Relaxed surfaces of AgScHfO4 (Pmc21)

Miller indices refer to the conventional cell with roughly a = 3.2 Å, b = 11.2 Å, c = 9.6 Å. A slab's termination, or an adsorbate's site, needn't be the most stable one. Unless it was free, the lattice is the bulk crystal's, which may come from another functional.

A (010) slab (4 Ag, 4 Hf, 16 O and 4 Sc atoms), relaxed in r2SCAN:
28
Lattice="3.1943 0 0 0 9.579 0 0 0 25.5649" pbc="T T F"
O 0 9.556 7.691
O 1.597 6.83 8.293
Ag 0 2.272 8.374
Hf 1.597 8.875 8.712
Sc 0 5.632 8.775
O 1.597 4.167 8.985
O 1.597 1.016 9.954
O 0 8.426 10.158
O 0 5.417 10.746
Hf 1.597 4.057 11.144
Sc 0 0.648 11.244
O 0 2.803 11.548
Ag 1.597 7.228 11.662
O 1.597 0.133 12.571
O 1.597 4.923 12.994
Ag 1.597 2.439 13.902
O 0 7.592 14.016
Sc 0 5.437 14.321
Hf 1.597 8.846 14.421
O 0 0.627 14.819
O 0 3.637 15.407
O 1.597 5.806 15.611
O 1.597 8.956 16.579
Sc 0 0.842 16.79
Hf 1.597 4.086 16.852
Ag 0 7.061 17.191
O 1.597 2.041 17.272
O 0 4.767 17.874

A (001) slab (16 Ag, 16 Hf, 64 O and 16 Sc atoms), relaxed in r2SCAN with the first 64 atoms held:
112
Lattice="6.3887 0 0 3.1943 11.3225 0 0 0 34.0509" pbc="T T F"
O 1.597 4.504 11.821
O 4.791 4.504 11.821
Ag 3.194 6.864 12.182
Ag 6.389 6.864 12.182
Ag 1.597 1.135 12.289
Ag 4.791 1.135 12.289
O 3.194 10.128 12.655
O 6.389 10.128 12.655
O 3.194 2.722 13.506
O 6.389 2.722 13.506
Hf 1.597 4.057 13.827
Hf 4.791 4.057 13.827
O 4.791 7.706 13.958
O 7.986 7.706 13.958
Hf 4.791 9.78 13.979
Hf 7.986 9.78 13.979
O 3.194 5.282 14.403
O 6.389 5.282 14.403
O 1.597 0.374 14.766
O 4.791 0.374 14.766
Sc 3.194 7.216 15.276
Sc 6.389 7.216 15.276
O 3.194 9.357 15.296
O 6.389 9.357 15.296
Sc 3.194 1.63 15.365
Sc 6.389 1.63 15.365
O 1.597 2.988 15.642
O 4.791 2.988 15.642
O 4.791 6.819 16.61
O 7.986 6.819 16.61
Ag 3.194 4.459 16.972
Ag 6.389 4.459 16.972
Ag 4.791 10.188 17.079
Ag 7.986 10.188 17.079
O 3.194 1.195 17.444
O 6.389 1.195 17.444
O 3.194 8.6 18.296
O 6.389 8.6 18.296
Hf 4.791 7.265 18.617
Hf 7.986 7.265 18.617
O 1.597 3.616 18.748
O 4.791 3.616 18.748
Hf 1.597 1.543 18.768
Hf 4.791 1.543 18.768
O 3.194 6.04 19.193
O 6.389 6.04 19.193
O 4.791 10.949 19.556
O 7.986 10.949 19.556
O 3.194 1.966 20.086
O 6.389 1.966 20.086
Sc 3.194 4.106 20.066
Sc 6.389 4.106 20.066
Sc 3.194 9.692 20.155
Sc 6.389 9.692 20.155
O 4.791 8.334 20.432
O 7.986 8.334 20.432
O 1.597 4.504 21.4
O 4.791 4.504 21.4
Ag 3.194 6.864 21.761
Ag 6.389 6.864 21.761
Ag 1.597 1.135 21.868
Ag 4.791 1.135 21.868
O 3.194 10.128 22.234
O 6.389 10.128 22.234
Ag 3.194 10.268 7.642
Ag 6.389 10.268 7.642
O 3.194 1.038 7.925
O 6.389 1.038 7.925
O 3.194 8.184 8.08
O 6.389 8.184 8.08
Hf 1.597 1.619 9.115
Hf 4.791 1.619 9.115
Hf 4.791 7.257 9.067
Hf 7.986 7.257 9.067
O 1.597 3.616 9.153
O 4.791 3.616 9.153
O 3.194 6.086 9.631
O 6.389 6.086 9.631
O 4.791 11.027 10.119
O 7.986 11.027 10.119
Sc 3.194 4.065 10.448
Sc 6.389 4.065 10.448
O 3.194 1.973 10.493
O 6.389 1.973 10.493
O 4.791 8.449 10.592
O 7.986 8.449 10.592
Sc 3.194 9.933 10.671
Sc 6.389 9.933 10.671
O 3.194 2.736 23.049
O 6.389 2.736 23.049
Hf 1.597 4.131 23.415
Hf 4.791 4.131 23.415
O 4.791 7.691 23.48
O 7.986 7.691 23.48
Hf 4.791 9.709 23.625
Hf 7.986 9.709 23.625
O 3.194 5.288 23.894
O 6.389 5.288 23.894
O 1.597 0.426 24.287
O 4.791 0.426 24.287
Sc 3.194 1.621 24.721
Sc 6.389 1.621 24.721
O 3.194 9.363 24.865
O 6.389 9.363 24.865
Sc 3.194 7.262 24.98
Sc 6.389 7.262 24.98
O 1.597 2.921 25.258
O 4.791 2.921 25.258
O 4.791 6.819 26.124
O 7.986 6.819 26.124
Ag 1.597 4.767 26.392
Ag 4.791 4.767 26.392

A (011) slab (8 Ag, 8 Hf, 32 O and 8 Sc atoms), relaxed in r2SCAN with the first 27 atoms held:
56
Lattice="3.1943 0 0 0 14.8309 0 0 0 30.2249" pbc="T T F"
O 0 3.899 11.964
O 1.597 11.553 12.238
Hf 1.597 2.592 12.316
O 1.597 6.497 12.657
O 0 8.946 12.793
O 0 1.365 12.933
Ag 1.597 14.198 13.03
Sc 0 10.98 13.507
Hf 1.597 8.134 13.9
O 1.597 2.948 14.392
Ag 0 4.929 14.457
O 1.597 10.122 14.596
O 0 12.655 14.813
Sc 0 1.732 15.058
O 0 7.571 15.131
O 1.597 0.386 15.412
Hf 1.597 13.245 16.048
O 1.597 5.433 16.357
Ag 0 9.859 16.56
O 0 2.743 16.926
Sc 0 6.659 17.047
O 0 13.773 17.328
O 1.597 11.649 17.372
Hf 1.597 3.863 17.712
O 1.597 7.823 17.808
Ag 1.597 0.728 18.152
O 0 5.037 18.444
O 0 6.168 7.598
Hf 1.597 6.585 8.694
O 1.597 14.153 9.145
Ag 0 3.446 9.403
O 0 11.476 9.639
Sc 0 0.307 9.884
O 0 7.385 9.934
O 1.597 5.189 10.055
O 1.597 1.771 10.377
Hf 1.597 12.441 10.408
Ag 0 9.49 10.463
O 0 13.707 11.224
Sc 0 5.936 11.479
Sc 3.184 12.115 18.711
O 0.037 10.093 19.242
Hf 1.639 8.803 19.616
O 1.56 2.996 19.65
O 1.574 12.679 19.884
O 3.123 0.211 20.057
O 0.049 7.561 20.117
Sc 3.134 2.036 20.818
Ag 1.602 4.94 20.819
Hf 1.495 14.134 21.301
O 1.69 9.08 21.754
O 1.533 1.332 21.867
Ag 2.444 11.138 22.014
Sc 0.052 7.573 22.098
O 3.091 13.31 22.239
O 1.657 6.402 22.367
